Relaxed crystal structures

Cs2NiCl5 (P4/mmm), relaxed in r2SCANh:
{"group": "P4/mmm", "cell": {"a": 7.174, "c": 5.056}, "sites": [["Cs", "2e", 0, 0.5, 0.5], ["Ni", "1a", 0, 0, 0], ["Cl", "1b", 0, 0, 0.5], ["Cl", "4j", 0.2202, 0.2202, 0]]}

MnPtAsO6 (P-31c), relaxed in r2SCAN:
{"group": "P-31c", "cell": {"a": 4.955, "c": 8.634}, "sites": [["Mn", "2b", 0, 0, 0], ["Pt", "2c", "1/3", "2/3", 0.25], ["As", "2d", "2/3", "1/3", 0.25], ["O", "12i", 0.0225, 0.358, 0.6309]]}

Ca2MnTiO6 (P21/c), relaxed in r2SCAN:
{"group": "P2_1/c", "cell": {"a": 5.305, "b": 5.354, "c": 9.199, "beta": 125.13}, "sites": [["Ca", "4e", 0.2424, 0.0369, 0.7495], ["Mn", "2a", 0, 0, 0], ["Ti", "2d", 0.5, 0, 0.5], ["O", "4e", 0.173, 0.2168, 0.4644], ["O", "4e", 0.2471, 0.7099, 0.464], ["O", "4e", 0.3149, 0.0136, 0.2462]]}

K2VS2F (P2/m), relaxed in r2SCAN:
{"group": "P2/m", "cell": {"a": 7.472, "b": 5.964, "c": 7.616, "beta": 90.17}, "sites": [["K", "2m", 0.2672, 0, 0.3891], ["K", "2n", 0.3799, 0.5, 0.7283], ["V", "2i", 0, 0.2459, 0], ["S", "2m", 0.1326, 0, 0.8102], ["S", "2n", 0.1854, 0.5, 0.1279], ["F", "2l", 0.5, 0.252, 0.5]]}
